Relaxed crystal structures

La3GaTe6 (Cmc21), relaxed in r2SCAN+rVV10:
{"group": "Cmc2_1", "cell": {"a": 12.512, "b": 15.355, "c": 7.444}, "sites": [["La", "4a", 0, 0.0983, 0], ["La", "8b", 0.1809, 0.4031, 0.1084], ["Ga", "4a", 0, 0.2974, 0.6476], ["Te", "4a", 0, 0.279, 0.298], ["Te", "4a", 0, 0.4584, 0.7867], ["Te", "8b", 0.1624, 0.0364, 0.3034], ["Te", "8b", 0.1681, 0.2361, 0.8177]]}

ScSb3Te6 (R-3m), relaxed in optB86b-vdW:
{"group": "R-3m", "cell": {"a": 8.504, "c": 30.734}, "sites": [["Sc", "6c", 0, 0, 0.3904], ["Sb", "18h", 0.1662, 0.8338, 0.9336], ["Te", "3a", 0, 0, 0], ["Te", "6c", 0, 0, 0.2105], ["Te", "9e", 0.5, 0, 0], ["Te", "18h", 0.1557, 0.8443, 0.5501]]}
